Relaxed point defects in ZnGeO3 (R-3)

Each is one defect in a periodic cell, named by the atoms that it adds and removes. Nearby atoms may have rearranged, and its site needn't be the most stable one. Unless it was free, the lattice is the bulk crystal's, which may come from another functional.

One O vacancy (Ge26O77Zn26), relaxed in HSE06:
129
Lattice="-2.4811 10.0271 4.6342 9.9242 -2.8649 4.6342 7.4432 7.1622 -4.6342" pbc="T T T"
Zn 7.44 7.142 -2.772
Zn 7.448 4.285 -1.85
Zn 4.956 8.576 -1.915
Zn 9.947 8.584 -1.82
O 4.307 4.228 -1.055
O 9.282 4.232 -1.053
O 11.56 5.907 -1.065
O 3.995 7.032 -1.06
O 8.962 7.033 -1.055
O 6.794 8.521 -1.056
O 9.07 10.204 -1.055
O 6.483 11.329 -1.064
O 6.59 5.904 -1.047
Ge 15.049 5.685 -0.299
Ge 2.476 1.412 -0.143
Ge 4.964 5.728 -0.143
Ge 9.945 5.73 -0.141
Ge 7.448 10.015 -0.145
Ge 4.961 14.324 -0.149
Ge 4.958 2.859 0.125
Ge 9.927 2.867 0.128
Ge 12.466 7.127 0.124
Ge 2.486 7.167 0.127
Ge 7.449 7.155 0.14
Ge 4.971 11.452 0.123
Ge 9.931 11.453 0.144
O 3.121 0.058 1.044
O 0.958 1.555 1.05
O 5.93 1.552 1.035
O 3.331 2.671 1.034
O 5.606 4.352 1.044
O 10.591 4.355 1.04
O 13.463 5.84 1.003
O 3.462 5.865 1.049
O 0.857 7.011 1.032
O 10.824 6.962 1.04
O 15.819 6.979 1.013
O 8.1 8.65 1.05
O 13.08 8.641 1.034
O 3.136 8.659 1.043
O 5.942 10.146 1.046
O 10.904 10.134 1.042
O 3.351 11.265 1.037
O 8.311 11.262 1.047
O 5.616 12.947 1.038
O 10.58 12.945 1.046
O 8.414 14.441 1.048
O 10.903 1.567 1.051
O 8.309 2.671 1.052
O 13.262 2.657 1.06
O 15.546 4.325 1.062
O 0.703 4.422 1.096
O 8.432 5.853 1.053
O 5.833 6.968 1.052
O 3.457 14.426 1.051
O 5.825 15.556 1.058
Zn 4.971 -0.006 1.839
Zn 7.442 4.3 1.826
Zn 12.441 4.326 1.792
Zn 4.968 8.589 1.827
Zn 9.941 8.571 1.832
Zn 14.901 8.584 1.832
Zn 2.48 12.875 1.825
Zn 7.444 12.878 1.829
Zn 2.551 4.309 1.881
Zn 7.46 1.436 2.792
Zn 12.407 1.44 2.78
Zn 0.012 5.739 2.8
Zn 4.974 5.738 2.8
Zn 9.929 5.732 2.794
Zn 2.483 10.014 2.78
Zn 7.443 10.008 2.793
Zn 12.416 10.012 2.782
Zn 9.913 14.306 2.785
O 6.503 -0.137 3.53
O 8.95 4.163 3.547
O 11.37 -0.146 3.586
O 9.302 1.333 3.604
O 4.339 1.354 3.57
O 6.586 3.048 3.57
O 11.544 3.045 3.583
O 3.993 4.165 3.572
O 1.841 5.666 3.581
O 6.79 5.668 3.58
O 11.773 5.665 3.559
O -0.861 7.349 3.578
O 4.101 7.349 3.58
O 9.062 7.343 3.594
O 14.038 7.342 3.565
O 1.497 8.477 3.584
O 6.477 8.458 3.601
O 11.436 8.463 3.575
O -0.724 9.978 3.592
O 4.32 9.959 3.586
O 9.274 9.953 3.585
O 14.25 9.961 3.566
O 1.602 11.637 3.568
O 6.582 11.637 3.583
O 11.548 11.606 3.597
O 8.949 12.748 3.573
O 3.987 12.76 3.57
O 13.914 12.782 3.591
O 11.725 14.183 3.565
Ge 4.97 2.848 4.488
Ge 9.931 2.905 4.488
Ge 7.448 7.147 4.536
Ge 2.482 7.161 4.495
Ge 12.415 7.157 4.482
Ge 9.927 11.446 4.487
Ge 4.961 11.457 4.492
Ge 7.439 4.294 4.758
Ge -0.01 8.587 4.771
Ge 4.967 8.589 4.773
Ge 9.926 8.583 4.773
Ge 12.399 12.869 4.785
Ge 10.001 0.1 4.883
O 8.426 2.981 5.664
O 5.822 4.097 5.677
O 8.088 5.763 5.657
O 5.937 7.298 5.721
O 10.902 7.28 5.683
O 3.344 8.403 5.679
O 8.309 8.406 5.702
O 5.624 10.082 5.7
O 10.559 10.079 5.698
Zn 7.478 10.052 6.42
Zn 4.974 5.723 6.496
Zn 9.868 5.761 6.489
Zn 7.241 7.411 7.654

One interstitial H atom (Ge16HO48Zn16, charge +1), loosely relaxed in r2SCAN:
81
Lattice="-4.9664 -8.602 0 -9.9327 0 0 -4.9664 -2.8673 -9.2344" pbc="T T T"
Ge -14.869 -8.58 -9.105
Ge -9.886 -8.611 -9.079
Ge -12.384 -4.324 -9.1
Ge -7.415 -4.294 -9.108
O -13.847 -9.839 -8.17
O -16.476 -8.798 -8.154
O -11.509 -8.783 -8.179
O -14.226 -7.086 -8.183
O -9.232 -7.099 -8.177
O -11.417 -5.646 -8.18
O -6.446 -5.61 -8.187
O -14.009 -4.487 -8.179
O -9.044 -4.496 -8.185
O -6.781 -2.793 -8.175
O -8.911 -9.933 -8.131
O -11.689 -2.872 -8.086
Zn -9.758 -2.796 -7.541
Zn -12.412 -7.189 -7.391
Zn -7.398 -7.171 -7.399
Zn -4.96 -2.882 -7.394
H -11.388 -3.824 -6.604
Zn -9.903 -5.845 -6.517
Zn -14.921 -5.734 -6.469
Zn -17.429 -10.02 -6.405
Zn -12.412 -10.023 -6.449
O -10.945 -4.202 -5.792
O -15.575 -10.119 -5.689
O -10.606 -10.106 -5.669
O -13.301 -8.421 -5.671
O -8.346 -8.411 -5.67
O -15.902 -7.286 -5.685
O -10.944 -7.295 -5.671
O -8.12 -5.813 -5.701
O -5.857 -4.116 -5.677
O -13.417 -3.01 -5.651
O -8.487 -2.991 -5.726
O -13.127 -5.812 -5.634
Ge -14.929 -8.589 -4.761
Ge -7.492 -4.309 -4.785
Ge -9.962 -8.605 -4.743
Ge -12.528 -4.338 -4.66
Ge -12.447 -7.182 -4.462
Ge -7.482 -7.173 -4.473
Ge -5.019 -2.865 -4.466
Ge -9.937 -2.809 -4.473
O -6.504 -8.492 -3.568
O -6.846 -5.662 -3.561
O -9.042 -4.197 -3.65
O -11.564 -3.071 -3.605
O -6.652 -3.061 -3.561
O -9.289 -1.347 -3.553
O -11.467 -8.484 -3.543
O -14.07 -7.361 -3.533
O -9.104 -7.353 -3.547
O -11.788 -5.673 -3.534
O -4.059 -4.175 -3.499
O -4.339 -1.374 -3.548
Zn -5.023 -5.756 -2.764
Zn -9.936 -5.729 -2.766
Zn -7.453 -1.432 -2.767
Zn -2.491 -1.447 -2.783
Zn -14.85 -8.604 -1.831
Zn -9.911 -8.607 -1.846
Zn -12.414 -4.329 -1.773
Zn -7.404 -4.302 -1.834
O -8.085 -8.656 -1.052
O -5.78 -6.986 -1.066
O -8.396 -5.841 -1.082
O -10.563 -4.368 -1.077
O -5.577 -4.381 -1.061
O -8.286 -2.683 -1.087
O -3.309 -2.675 -1.083
O -5.915 -1.562 -1.062
O -10.879 -1.548 -1.078
O -13.022 -8.668 -1.01
O -10.756 -7.008 -1.02
O -13.351 -5.878 -1.024
Ge -7.405 -7.15 -0.16
Ge -9.905 -2.858 -0.153
Ge -4.933 -2.874 -0.161
Ge -12.373 -7.175 -0.094
